Relaxed structures from a DFT study of these cases:
- W on Ga's site with added H near the interface of amorphous HfO2 on amorphous InGaZnO4
- W on Ga's site near the interface of amorphous HfO2 on amorphous InGaZnO4

They can include metastable forms and reference structures, such as a clean host or a free molecule. Learned potentials proposed many of the starting structures, and made any amorphous part.

A periodic cell (Ga19HHf40In20O160WZn20, charge +4), relaxed in r2SCAN:
261
Lattice="11 0 0 0 11 0 0 0 26.3517" pbc="T T T"
O 7.809 1.07 0.081
O 5.988 8.43 0.1
In 1.666 9.363 0.227
O 4.371 5.697 0.418
O 5.156 0.105 0.464
O 3.385 8.314 0.643
Ga 0.825 4.36 0.719
In 9.496 2.164 0.863
O 10.338 5.618 0.874
Zn 5.184 2.03 0.953
O 0.18 7.976 1.153
O 7.606 9.774 1.543
O 7.165 5.486 1.615
Zn 6.951 7.554 1.563
In 4.827 9.583 1.815
In 1.882 1.074 1.9
In 9.677 9.534 1.881
O 0.736 10.31 1.901
O 0.739 2.86 1.991
O 1.81 5.391 2.001
Zn 7.219 0.592 2.077
In 3.577 6.654 2.083
O 3.639 2.224 2.205
Ga 8.968 5.534 2.228
O 8.732 7.46 2.343
O 6.496 2.423 2.403
Ga 0.64 6.813 2.526
O 9.215 3.699 2.591
Zn 6.073 4.253 2.607
O 9.179 0.942 2.694
O 5.293 7.736 2.755
O 3.231 10.503 2.845
Zn 2.942 3.859 2.89
O 2.017 7.826 3.195
O 4.567 4.973 3.517
O 5.867 10.838 3.45
Ga 1.703 9.636 3.591
Zn 4.301 1.021 3.676
Zn 8.12 2.497 3.699
O 10.445 5.944 3.658
In 0.085 3.861 3.774
O 10.244 9.274 3.967
O 1.237 0.574 4.123
O 7.682 5.838 4.496
In 9.028 7.579 4.531
In 10.184 0.369 4.574
O 1.991 3.995 4.593
In 5.742 6.848 4.579
Ga 6.813 10.22 4.877
O 7.103 8.451 5.079
O 10.265 2.587 5.181
O 7.038 3.035 5.189
O 8.226 0.38 5.336
O 3.724 6.717 5.252
O 3.792 1.827 5.39
O 2.111 9.403 5.506
In 3.654 4.625 5.628
Ga 7.363 4.678 5.891
Zn 5.535 2.1 6.004
In 2.041 0.666 6.059
Ga 2.995 7.975 6.287
O 5.985 0.033 6.368
O 5.688 5.361 6.365
O 9.894 7.526 6.469
O 10.976 10.735 6.527
Zn 0.365 8.799 6.586
Ga 10.704 3.025 6.901
Ga 7.821 0.957 7.055
O 4.59 8.459 7.225
O 0.15 4.733 7.378
O 8.4 4.916 7.418
Ga 9.868 6.074 7.543
O 1.739 7.409 7.511
Ga 4.872 10.233 7.521
O 1.071 1.921 7.635
O 6.541 2.212 7.703
O 9.256 2.154 7.747
O 3.246 4.163 7.69
Zn 5.667 6.813 7.651
O 3.166 10.923 7.738
Zn 1.8 5.543 8.079
O 8.403 10.706 8.324
In 10.449 0.412 8.44
O 7.107 7.271 8.841
Zn 2.335 2.565 8.903
In 7.89 3.438 8.909
H 4.163 8.401 8.864
O 0.696 9.673 8.978
O 4.464 6.302 9.123
Ga 2.441 10.056 9.189
O 5.6 10.474 9.23
Zn 5.652 1.438 9.285
Ga 4.366 4.437 9.258
O 10.353 6.638 9.302
In 7.633 9.134 9.333
O 4.153 2.58 9.716
O 3.693 8.681 9.702
O 6.202 4.449 9.924
Ga 0.054 8.267 10.014
O 2.396 5.145 10.051
O 7.181 1.928 10.342
O 10.305 0.983 10.41
Ga 3.128 6.876 10.435
O 3.139 0.005 10.591
O 8.998 3.945 10.633
O 9.416 9.006 10.553
Ga 9.708 5.642 10.742
In 6.355 6.454 10.674
O 1.708 2.432 10.866
O 1.566 7.817 11.008
O 6.265 8.858 11.118
W 4.772 9.949 11.195
In 8.491 0.652 11.289
Zn 0.856 0.652 11.55
Ga 1.768 4.182 11.595
O 8.309 6.516 11.562
Zn 6.917 3.381 11.72
O 4.524 6.68 11.701
In 3.668 1.927 11.751
O 0.1 5.066 11.813
O 5.379 0.474 11.894
O 3.604 4.006 12.222
In 9.951 3.214 12.496
O 3.812 9.262 12.496
O 0.603 9.94 12.518
In 9.086 8.439 12.57
O 8.121 2.128 12.843
O 8.341 10.437 12.919
Ga 1.475 8.331 12.961
O 10.988 1.551 13.139
O 6.355 4.623 13.067
Ga 3.984 5.605 13.074
O 10.819 7.447 13.295
O 2.941 0.97 13.46
O 1.322 3.867 13.518
O 2.364 6.629 13.456
Zn 7.912 5.779 13.598
O 7.84 7.631 13.931
Zn 10.576 10.728 13.924
O 9.524 4.628 13.953
Hf 0.46 5.686 14.137
Zn 6.503 8.738 14.359
Zn 3.475 10.242 14.427
Hf 1.565 2.071 14.477
Hf 7.66 0.947 14.551
O 5.858 2.155 14.906
O 4.454 5.65 14.851
O 2 8.855 14.867
O 4.712 8.569 14.976
Hf 5.86 4.213 15.125
O 9.311 0.008 15.312
O 6.609 10.436 15.334
O 0.905 0.354 15.592
O 8.549 2.39 15.72
O 7.404 5.279 15.713
Hf 3.244 7.256 15.672
O 2.903 2.763 15.816
O 0.176 2.9 15.799
O 10.291 6.027 15.8
O 1.754 5.706 15.853
Hf 9.292 4.278 16.114
O 4.078 10.857 16.2
Hf 4.608 1.73 16.548
Hf 10.179 1.293 16.647
Hf 1.005 9.66 16.808
Hf 5.564 9.413 16.877
O 5.307 3.817 16.985
O 7.182 8.125 17.021
O 10.511 8.228 17.124
O 2.035 7.877 17.26
Hf 1.793 3.484 17.432
Hf 0.481 6.432 17.438
O 4.463 7.709 17.357
O 10.866 4.343 17.615
O 10.394 10.618 17.821
O 8.396 4.666 17.895
Hf 7.001 6.111 17.878
O 5.814 1.386 18.052
Hf 8.845 8.841 18.157
O 2.205 10.311 18.214
O 9.296 2.013 18.311
O 3.426 2.446 18.314
O 0.985 1.936 18.36
O 2.05 5.253 18.566
O 7.815 10.504 18.58
O 5.045 9.85 18.782
Hf 3.322 8.565 19.036
Hf 5.239 3.317 19.11
O 8.124 7.181 19.139
O 5.795 5.313 19.156
Hf 9.806 3.801 19.314
O 10.519 6.127 19.318
Hf 2.486 0.904 19.61
Hf 9.534 0.452 19.672
O 1.492 7.872 19.771
Hf 6.209 0.28 19.854
O 9.835 9.093 19.957
O 6.797 2.571 20.168
O 4.481 1.327 20.373
Hf 1.298 5.832 20.383
O 8.548 4.789 20.478
O 0.435 0.265 20.562
O 4.127 7.58 20.591
O 2.862 10.015 20.591
O 0.395 4.042 20.68
O 9.627 2.245 20.776
O 4.223 3.953 20.753
Hf 9.181 6.67 20.914
O 8.012 0.226 20.989
Hf 0.638 9.219 21.1
O 2.21 2.082 21.291
O 5.907 9.939 21.523
Hf 4.508 5.804 21.671
Hf 7.478 3.597 21.757
O 0.032 7.046 21.775
O 7.865 7.852 21.846
Hf 0.327 2.244 21.866
O 2.422 5.962 22.029
O 6.416 5.304 22.129
Hf 4.059 9.301 22.248
Hf 4.057 2.394 22.275
Hf 7.822 9.796 22.425
O 1.98 8.737 22.6
O 10.026 9.593 22.57
O 3.938 0.283 22.82
O 8.833 5.576 22.834
O 6.077 2.488 22.876
O 4.971 7.44 23.073
O 4.05 4.344 23.196
O 8.634 2.889 23.275
O 0.566 0.826 23.446
O 0.344 3.41 23.509
Hf 7.182 6.741 23.517
Hf 1.433 7.014 23.48
O 8.457 0.101 24.052
O 7.185 8.752 24.122
O 3.199 2.169 24.27
Hf 9.639 4.405 24.343
Hf 10.345 10.437 24.395
O 6.068 0.315 24.544
O 3.89 9.321 24.484
Hf 7.222 2.023 24.587
O 0.002 6.037 24.584
O 2.874 6.397 24.727
Hf 4.075 0.294 24.849
O 5.811 5.854 24.809
O 0.548 8.637 24.903
Hf 1.159 2.089 24.992
Hf 3.951 4.358 25.17
O 8.415 6.367 25.242
Hf 4.519 7.47 25.262
O 8.194 3.61 25.631
O 5.509 3.054 25.688
Hf 7.227 10.041 25.787
O 10.758 0.81 25.931
O 10.704 3.353 25.921
Hf 10.095 7.274 25.884
O 9.252 9.253 25.925
O 2.213 3.716 26.014
O 2.347 0.427 26.123
Zn 6.891 4.957 26.139

A periodic cell (Ga19HHf40In20O160WZn20, charge +4), relaxed in r2SCAN:
261
Lattice="11 0 0 0 11 0 0 0 26.3517" pbc="T T T"
O 7.844 1.111 0.056
O 5.997 8.453 0.131
In 1.673 9.344 0.296
O 4.386 5.74 0.423
O 5.143 0.169 0.498
Ga 0.784 4.377 0.742
O 3.404 8.3 0.666
In 9.51 2.192 0.916
O 10.286 5.61 0.863
Zn 5.197 2.121 1.022
O 0.153 7.986 1.167
O 7.585 9.829 1.536
O 7.132 5.474 1.636
Zn 6.907 7.52 1.609
In 4.843 9.606 1.829
In 1.855 1.073 1.941
In 9.654 9.597 1.911
O 0.724 10.304 1.933
Zn 7.225 0.664 2.041
O 0.684 2.86 1.996
O 1.775 5.403 2.009
O 3.615 2.211 2.216
Ga 8.934 5.528 2.214
In 3.59 6.627 2.161
O 8.73 7.497 2.274
O 6.578 2.495 2.368
Ga 0.625 6.831 2.535
O 9.25 0.845 2.599
O 9.174 3.686 2.657
O 5.28 7.77 2.81
Zn 2.909 3.829 2.919
Zn 6.148 4.305 2.885
O 3.224 10.47 2.867
O 2 7.857 3.149
O 5.838 10.914 3.369
O 4.464 4.973 3.485
O 10.395 5.973 3.635
Ga 1.702 9.634 3.632
Zn 4.239 1.001 3.714
Zn 8.058 2.499 3.837
In 0.064 3.916 3.795
O 1.272 0.567 4.139
O 10.231 9.31 4.062
In 10.188 0.5 4.509
O 7.561 5.969 4.451
In 8.964 7.59 4.468
O 1.953 3.984 4.611
In 5.612 7.184 4.779
Ga 6.831 10.389 4.792
O 6.725 3.276 5.049
O 7.171 8.637 5.004
O 8.155 0.706 5.169
O 10.197 2.649 5.171
O 3.495 6.766 5.174
O 3.718 1.785 5.394
In 3.644 4.723 5.583
O 1.937 9.298 5.585
Ga 7.239 4.827 5.858
In 2.023 0.692 6.134
Zn 5.418 2.175 6.067
Zn 0.053 9.024 6.205
O 5.969 0.128 6.264
O 5.62 5.604 6.311
O 9.915 7.508 6.387
Ga 2.921 7.95 6.412
O 10.914 10.932 6.437
O 4.731 8.467 6.765
Ga 10.636 3.023 6.915
Ga 7.755 0.981 7.021
O 0.085 4.761 7.291
O 8.334 4.905 7.346
Ga 4.916 10.165 7.416
Ga 9.77 6.083 7.496
O 3.379 4.19 7.603
O 1.027 1.965 7.672
O 6.488 2.246 7.694
Zn 5.653 6.958 7.703
O 3.196 10.793 7.707
O 9.191 2.181 7.757
Zn 1.774 5.274 8.02
O 2.18 7.249 7.974
O 8.482 10.61 8.025
In 10.413 0.405 8.429
O 7.212 7.275 8.753
O 0.688 9.649 8.761
In 7.807 3.449 8.899
O 5.806 10.467 8.964
Zn 2.093 2.242 9.219
O 4.59 6.333 9.168
O 10.237 6.64 9.221
In 7.52 9.223 9.205
Zn 5.535 1.341 9.294
Ga 4.286 4.44 9.28
Ga 2.456 10.062 9.253
O 4.05 2.553 9.748
Ga 2.968 7.103 9.797
Ga 10.917 8.318 9.769
O 6.158 4.448 9.977
O 2.455 5.212 9.959
O 3.713 8.895 10.009
O 2.26 0.467 10.363
O 10.168 1.058 10.378
O 7.039 1.93 10.351
O 9.329 9.096 10.406
O 9.009 3.986 10.563
In 6.344 6.51 10.592
Ga 9.689 5.692 10.72
O 1.378 7.765 10.769
O 1.475 2.716 11.04
O 6.384 8.73 11.073
In 8.375 0.678 11.253
Zn 0.67 0.521 11.499
O 4.887 0.041 11.634
Ga 1.818 4.421 11.576
O 8.303 6.54 11.587
In 3.463 1.836 11.672
Zn 6.877 3.445 11.699
O 4.524 7.005 11.69
W 4.711 9.264 11.728
O 0.089 5.173 11.826
O 3.599 4.172 12.219
In 10.02 3.211 12.349
In 9.007 8.522 12.414
O 0.276 9.837 12.46
Ga 1.372 8.286 12.608
O 3.025 9.282 12.561
O 8.12 2.207 12.78
O 8.21 10.508 12.899
Ga 3.939 5.828 12.959
O 6.42 4.683 13.092
O 10.918 1.506 13.163
O 10.725 7.476 13.259
O 2.274 6.718 13.445
O 2.854 1.091 13.479
O 5.284 8.875 13.512
O 1.267 3.949 13.593
Zn 7.951 5.896 13.603
H 6.202 8.487 13.618
O 9.508 4.587 13.929
O 7.752 7.804 13.906
Zn 10.593 10.677 13.987
Hf 0.354 5.752 14.093
Zn 3.221 10.33 14.302
Hf 7.564 0.995 14.427
Hf 1.445 2.168 14.441
O 5.802 2.16 14.742
O 4.446 5.786 14.777
Hf 5.802 4.271 15.018
O 2.046 8.909 15.099
Zn 8.004 9.035 15.289
O 9.204 10.736 15.324
O 6.673 10.504 15.415
O 0.823 0.297 15.617
Hf 3.083 7.242 15.622
O 8.509 2.264 15.673
O 7.372 5.257 15.718
O 1.691 5.775 15.818
O 10.209 6.008 15.809
O 2.817 2.692 15.859
O 0.059 2.775 15.86
O 4.127 10.779 15.945
Hf 9.327 4.181 16.072
Hf 4.566 1.695 16.434
Hf 10.057 1.142 16.599
O 5.362 3.596 16.89
O 4.474 8.09 16.894
Hf 1.089 9.637 16.871
O 7.334 8.261 16.998
Hf 5.641 9.767 17.01
O 10.538 8.234 17.127
Hf 0.451 6.388 17.435
O 2.072 7.772 17.383
Hf 1.818 3.424 17.524
O 10.922 4.332 17.566
Hf 7.183 6.128 17.78
O 5.678 0.825 17.853
O 8.507 4.659 17.864
O 10.456 10.612 17.899
O 2.362 10.338 18.203
O 9.396 2.026 18.292
O 3.524 2.379 18.305
Hf 8.962 8.873 18.291
O 2.086 5.199 18.517
O 1.065 2.019 18.641
O 7.886 10.535 18.615
O 5.851 5.3 18.86
Hf 3.352 8.509 19.018
O 5.176 9.567 19.009
Hf 5.256 3.375 19.069
O 8.219 7.177 19.141
Hf 9.948 3.836 19.326
O 10.62 6.124 19.338
Hf 9.6 0.512 19.72
Hf 2.567 0.889 19.668
O 1.426 8.02 19.771
Hf 6.229 0.198 19.919
O 6.819 2.562 20.022
O 9.844 9.152 20.072
O 3.723 6.921 20.207
O 4.546 1.282 20.39
O 8.606 4.779 20.448
Hf 1.514 5.987 20.358
O 0.506 0.265 20.609
O 2.987 9.936 20.627
O 4.333 3.96 20.741
O 0.504 4.136 20.704
O 9.701 2.296 20.786
Hf 9.264 6.65 20.948
O 8.043 0.261 21.024
Hf 0.659 9.256 21.194
O 2.298 2.089 21.34
O 5.94 9.954 21.598
Hf 7.499 3.583 21.691
Hf 4.451 5.766 21.801
O 0.097 7.099 21.789
O 7.925 7.857 21.841
Hf 0.412 2.359 21.876
O 6.438 5.295 22.101
O 2.365 5.86 22.166
Hf 4.109 2.397 22.321
Hf 4.068 9.436 22.391
Hf 7.888 9.799 22.453
O 10.056 9.596 22.635
O 2.036 8.75 22.662
O 6.127 2.473 22.823
O 8.88 5.61 22.806
O 3.964 0.355 22.904
O 4.91 7.503 22.932
O 8.648 2.938 23.242
O 4.072 4.303 23.232
O 0.578 0.874 23.461
O 0.369 3.459 23.54
Hf 7.216 6.747 23.497
Hf 1.424 7.022 23.532
O 8.474 0.126 24.056
O 7.161 8.764 24.115
O 3.214 2.201 24.338
Hf 9.623 4.449 24.366
Hf 10.371 10.475 24.446
O 6.076 0.364 24.58
Hf 7.268 2.042 24.575
O 0.001 6.066 24.63
O 3.934 9.382 24.554
O 2.9 6.412 24.744
O 5.801 5.93 24.777
O 0.554 8.667 24.946
Hf 4.088 0.366 24.976
Hf 1.15 2.11 25.019
Hf 3.908 4.392 25.221
O 8.419 6.38 25.198
Hf 4.528 7.504 25.314
O 8.149 3.667 25.59
O 5.494 3.12 25.72
Hf 7.234 10.067 25.799
O 10.67 3.365 25.924
Hf 10.064 7.307 25.913
O 9.24 9.284 25.922
O 10.773 0.832 25.959
O 2.184 3.75 26.045
O 2.337 0.431 26.172
Zn 6.764 4.916 26.182

A periodic cell (Ga19HHf40In20O160WZn20, charge +3, net moment 1 μB), relaxed in r2SCAN:
261
Lattice="11 0 0 0 11 0 0 0 26.3517" pbc="T T T"
O 7.834 1.107 0.044
O 6 8.448 0.128
In 1.679 9.34 0.291
O 4.384 5.743 0.42
O 5.132 0.158 0.487
Ga 0.782 4.383 0.743
O 3.408 8.295 0.667
In 9.486 2.215 0.916
O 10.275 5.61 0.867
Zn 5.2 2.111 1.023
O 0.176 7.976 1.149
O 7.581 9.834 1.528
Zn 6.923 7.55 1.63
O 7.131 5.491 1.661
In 4.822 9.61 1.836
In 1.845 1.07 1.948
In 9.657 9.613 1.895
O 0.718 10.312 1.9
Zn 7.23 0.662 2.049
O 0.693 2.87 1.994
O 1.783 5.41 1.995
O 3.616 2.197 2.205
Ga 8.933 5.552 2.248
In 3.603 6.622 2.185
O 6.605 2.497 2.333
O 8.753 7.517 2.266
Ga 0.637 6.833 2.529
O 9.25 0.86 2.595
O 9.181 3.703 2.659
O 5.292 7.782 2.813
Zn 2.904 3.815 2.91
Zn 6.159 4.286 2.9
O 3.197 10.457 2.877
O 2.002 7.863 3.148
O 5.827 10.919 3.361
O 4.462 4.957 3.458
O 10.412 5.988 3.64
Zn 4.214 0.983 3.719
Ga 1.645 9.626 3.653
Zn 8.087 2.499 3.84
In 0.069 3.92 3.8
O 10.285 9.331 3.996
O 1.264 0.575 4.134
In 10.187 0.479 4.523
O 7.626 6.011 4.455
In 9.039 7.636 4.491
O 1.96 3.996 4.604
In 5.662 7.223 4.785
Ga 6.832 10.412 4.785
O 6.721 3.319 5
O 7.221 8.671 4.984
O 3.532 6.777 5.139
O 8.153 0.733 5.155
O 10.191 2.65 5.167
O 3.719 1.8 5.384
In 3.671 4.733 5.56
O 1.937 9.296 5.602
Ga 7.27 4.849 5.839
Zn 5.423 2.205 6.046
In 2.022 0.72 6.131
O 5.968 0.147 6.254
O 5.652 5.632 6.292
O 9.959 7.546 6.424
Ga 2.95 7.947 6.386
Zn 0.152 9.036 6.476
O 10.922 10.954 6.454
O 4.76 8.477 6.739
Ga 10.634 3.038 6.909
Ga 7.76 0.993 7.017
O 0.099 4.776 7.259
O 8.344 4.917 7.342
Ga 4.92 10.175 7.406
Ga 9.782 6.091 7.496
O 3.401 4.205 7.58
O 1.025 1.988 7.676
O 6.492 2.267 7.672
Zn 5.68 6.972 7.698
O 3.195 10.792 7.695
O 9.19 2.198 7.761
Zn 1.79 5.278 7.993
O 2.2 7.258 7.957
O 8.496 10.61 7.994
In 10.403 0.441 8.453
O 0.676 9.608 8.697
O 7.223 7.306 8.765
In 7.8 3.466 8.899
O 5.799 10.479 8.96
O 4.598 6.342 9.149
Zn 2.089 2.239 9.223
O 10.26 6.617 9.228
In 7.532 9.258 9.229
Ga 2.452 10.048 9.23
Zn 5.528 1.357 9.263
Ga 4.288 4.444 9.264
O 4.037 2.553 9.735
Ga 2.983 7.097 9.798
Ga 10.924 8.298 9.774
O 2.459 5.205 9.947
O 6.149 4.457 9.98
O 3.72 8.899 10.01
O 2.236 0.444 10.349
O 7.008 1.95 10.35
O 10.14 1.066 10.414
O 9.352 9.078 10.42
O 9.018 3.978 10.557
In 6.347 6.516 10.582
Ga 9.701 5.678 10.726
O 1.397 7.772 10.768
O 1.48 2.695 11.055
O 6.391 8.721 11.111
In 8.305 0.623 11.234
Zn 0.656 0.509 11.506
Ga 1.826 4.405 11.568
O 8.306 6.519 11.591
O 4.891 0.028 11.656
In 3.47 1.813 11.661
Zn 6.83 3.422 11.702
O 4.501 6.996 11.67
W 4.704 9.252 11.727
O 0.099 5.154 11.834
O 3.606 4.172 12.214
In 9.988 3.17 12.319
In 9.008 8.491 12.416
O 0.298 9.839 12.485
Ga 1.373 8.284 12.615
O 3.024 9.277 12.569
O 8.085 2.17 12.779
Ga 3.932 5.827 12.955
O 8.304 10.5 12.957
O 6.423 4.66 13.106
O 10.906 1.506 13.187
O 10.733 7.458 13.255
O 2.859 1.085 13.48
O 2.276 6.719 13.46
O 5.256 8.834 13.525
O 1.296 3.943 13.605
Zn 7.959 5.871 13.591
H 6.176 8.459 13.626
O 9.512 4.558 13.927
O 7.757 7.777 13.915
Zn 10.5 10.682 13.957
Hf 0.358 5.729 14.084
Zn 3.211 10.325 14.301
Hf 7.574 0.995 14.446
Hf 1.444 2.157 14.435
O 5.807 2.155 14.762
O 4.446 5.781 14.777
Hf 5.798 4.268 15.023
O 2.046 8.903 15.108
Zn 7.997 9.028 15.279
O 6.659 10.489 15.4
O 9.196 10.733 15.383
O 0.822 0.296 15.633
Hf 3.079 7.233 15.62
O 8.526 2.263 15.684
O 7.369 5.249 15.725
O 1.692 5.761 15.825
O 10.212 6 15.803
O 2.819 2.685 15.859
O 0.077 2.783 15.874
O 4.12 10.775 15.948
Hf 9.328 4.178 16.072
Hf 4.561 1.691 16.434
Hf 10.079 1.142 16.617
O 5.356 3.593 16.899
O 4.469 8.083 16.897
Hf 1.085 9.633 16.865
O 7.329 8.26 16.998
Hf 5.634 9.762 17.003
O 10.534 8.229 17.124
Hf 0.447 6.383 17.432
O 2.067 7.763 17.385
Hf 1.806 3.417 17.51
O 10.913 4.331 17.577
Hf 7.178 6.125 17.779
O 5.675 0.815 17.851
O 8.503 4.657 17.867
O 10.456 10.605 17.919
O 2.361 10.329 18.202
O 9.392 2.023 18.307
O 3.516 2.377 18.307
Hf 8.959 8.874 18.286
O 2.08 5.191 18.518
O 1.058 1.998 18.617
O 7.883 10.533 18.623
O 5.846 5.301 18.862
Hf 3.347 8.504 19.014
O 5.173 9.56 19.006
Hf 5.246 3.376 19.069
O 8.216 7.176 19.137
Hf 9.937 3.838 19.333
O 10.616 6.124 19.341
Hf 9.59 0.51 19.727
Hf 2.561 0.884 19.662
O 1.422 8.016 19.772
Hf 6.22 0.191 19.917
O 6.812 2.563 20.018
O 9.836 9.134 20.076
O 3.716 6.916 20.207
O 4.54 1.279 20.385
Hf 1.509 5.983 20.355
O 8.598 4.783 20.454
O 0.497 0.262 20.609
O 2.983 9.933 20.624
O 4.322 3.959 20.741
O 0.5 4.13 20.7
O 9.688 2.296 20.801
Hf 9.26 6.657 20.948
O 8.032 0.261 21.027
Hf 0.653 9.252 21.194
O 2.29 2.087 21.33
O 5.932 9.95 21.596
Hf 7.49 3.577 21.691
Hf 4.443 5.764 21.804
O 0.093 7.098 21.791
O 7.914 7.857 21.838
Hf 0.407 2.355 21.879
O 6.431 5.289 22.102
O 2.357 5.858 22.166
Hf 4.099 2.394 22.32
Hf 4.062 9.43 22.39
Hf 7.882 9.799 22.456
O 10.05 9.596 22.63
O 2.032 8.747 22.659
O 6.113 2.468 22.813
O 8.879 5.619 22.809
O 3.954 0.35 22.898
O 4.911 7.499 22.926
O 4.066 4.302 23.233
O 8.621 2.95 23.262
O 0.573 0.873 23.457
O 0.352 3.459 23.537
Hf 7.21 6.745 23.494
Hf 1.418 7.021 23.536
O 8.467 0.115 24.052
O 7.156 8.758 24.113
O 3.203 2.197 24.325
Hf 9.61 4.453 24.378
Hf 10.363 10.475 24.447
O 6.066 0.363 24.571
Hf 7.237 2.056 24.593
O 10.994 6.066 24.634
O 3.928 9.377 24.552
O 2.899 6.413 24.739
O 5.798 5.923 24.778
O 0.548 8.667 24.939
Hf 4.077 0.364 24.971
Hf 1.141 2.11 25.021
Hf 3.911 4.393 25.225
O 8.411 6.368 25.201
Hf 4.528 7.502 25.325
O 8.144 3.668 25.618
O 5.489 3.101 25.703
Hf 7.223 10.069 25.797
O 10.753 0.841 25.948
O 10.667 3.372 25.923
Hf 10.059 7.305 25.923
O 9.235 9.28 25.919
O 2.18 3.754 26.035
O 2.326 0.436 26.157
Zn 6.785 4.955 26.199
